Relaxed crystal structures

FeBr2·2H2O (C2/m), relaxed in r2SCAN+rVV10:
{"group": "C2/m", "cell": {"a": 7.547, "b": 8.566, "c": 3.822, "beta": 97.63}, "sites": [["Fe", "2a", 0, 0, 0], ["O", "4g", 0, 0.2371, 0], ["H", "8j", 0.08, 0.3041, 0.1559], ["Br", "4i", 0.2454, 0, 0.5511]]}

Fe(OH)Cl (P63mc), relaxed in r2SCAN+rVV10:
{"group": "P6_3mc", "cell": {"a": 3.379, "c": 10.277}, "sites": [["Fe", "2b", "1/3", "2/3", 0], ["O", "2a", 0, 0, 0.0801], ["H", "2a", 0, 0, 0.1745], ["Cl", "2b", "1/3", "2/3", 0.3463]]}

FeCrO2(OH)2 (Pm), relaxed in r2SCAN+rVV10:
{"group": "Pm", "cell": {"a": 4.909, "b": 2.979, "c": 4.365, "beta": 89.89}, "sites": [["Fe", "1a", 0.225, 0, 0.011], ["Cr", "1b", 0.7667, 0.5, 0.5067], ["O", "1a", 0.608, 0, 0.2429], ["O", "1b", 0.4084, 0.5, 0.7361], ["O", "1a", 0.9022, 0, 0.7482], ["O", "1b", 0.0928, 0.5, 0.2602], ["H", "1a", 0.7205, 0, 0.0497], ["H", "1b", 0.2847, 0.5, 0.5522]]}

CoFeO2(OH)2 (Pm), relaxed in r2SCAN+rVV10:
{"group": "Pm", "cell": {"a": 5.073, "b": 2.937, "c": 4.812, "beta": 109.73}, "sites": [["Fe", "1a", 0, 0, 0], ["Co", "1b", 0.5138, 0.5, 0.0404], ["O", "1a", 0.4256, 0, 0.2565], ["O", "1b", 0.9069, 0.5, 0.2571], ["O", "1a", 0.593, 0, 0.8234], ["O", "1b", 0.1225, 0.5, 0.8165], ["H", "1a", 0.4936, 0, 0.4817], ["H", "1b", 0.9868, 0.5, 0.4801]]}

NiFeO2(OH)2 (P1), relaxed in r2SCAN+rVV10:
{"group": "P1", "cell": {"a": 3.026, "b": 4.883, "c": 5.059, "alpha": 68.45, "beta": 88.06, "gamma": 85.76}, "sites": [["Ni", "1a", 0, 0, 0], ["Fe", "1a", 0.5002, 0.9586, 0.5088], ["O", "1a", 0.0253, 0.7769, 0.3943], ["O", "1a", 0.4861, 0.7819, 0.9145], ["O", "1a", 0.5124, 0.2218, 0.0904], ["O", "1a", 0.9779, 0.213, 0.6022], ["H", "1a", 0.5112, 0.4471, 0.0221], ["H", "1a", 0.9912, 0.4339, 0.5244]]}

NiFeO2(OH)2 (P1), relaxed in r2SCAN+rVV10:
{"group": "P1", "cell": {"a": 4.808, "b": 2.98, "c": 4.317, "alpha": 87.66, "beta": 92.1, "gamma": 92.54}, "sites": [["Fe", "1a", 0.225, 0, 0.011], ["Ni", "1a", 0.7617, 0.5172, 0.5095], ["O", "1a", 0.5891, 0.0215, 0.2399], ["O", "1a", 0.4027, 0.4723, 0.7506], ["O", "1a", 0.9181, 1.0155, 0.7651], ["O", "1a", 0.1016, 0.5445, 0.2532], ["H", "1a", 0.7116, 0.0293, 0.0574], ["H", "1a", 0.2807, 0.4974, 0.5565]]}

MgFeO2(OH)2 (P1), relaxed in r2SCAN+rVV10:
{"group": "P1", "cell": {"a": 4.869, "b": 3.021, "c": 4.381, "alpha": 87.14, "beta": 92.96, "gamma": 92.75}, "sites": [["Fe", "1a", 0.225, 0, 0.011], ["Mg", "1a", 0.756, 0.5022, 0.5105], ["O", "1a", 0.584, 0.006, 0.2318], ["O", "1a", 0.3953, 0.4551, 0.752], ["O", "1a", 0.9248, 0.9987, 0.7708], ["O", "1a", 0.1072, 0.5421, 0.247], ["H", "1a", 0.7062, 0.0157, 0.0563], ["H", "1a", 0.275, 0.4844, 0.5588]]}

FeCrO2(OH)2 (Pm), relaxed in r2SCAN+rVV10:
{"group": "Pm", "cell": {"a": 5.19, "b": 3.005, "c": 4.867, "beta": 110.28}, "sites": [["Fe", "1a", 0, 0, 0], ["Cr", "1b", 0.5104, 0.5, 0.0277], ["O", "1a", 0.4216, 0, 0.2558], ["O", "1b", 0.9143, 0.5, 0.2523], ["O", "1a", 0.5995, 0, 0.8157], ["O", "1b", 0.1156, 0.5, 0.8094], ["H", "1a", 0.4911, 0, 0.4787], ["H", "1b", 0.9952, 0.5, 0.4745]]}

CoFeO2(OH)2 (Pm), relaxed in r2SCAN+rVV10:
{"group": "Pm", "cell": {"a": 4.827, "b": 2.919, "c": 4.281, "beta": 89.74}, "sites": [["Fe", "1a", 0.225, 0, 0.011], ["Co", "1b", 0.7639, 0.5, 0.5015], ["O", "1a", 0.6141, 0, 0.2495], ["O", "1b", 0.4196, 0.5, 0.7337], ["O", "1a", 0.9016, 0, 0.7405], ["O", "1b", 0.0936, 0.5, 0.2599], ["H", "1a", 0.7264, 0, 0.0485], ["H", "1b", 0.2913, 0.5, 0.5488]]}
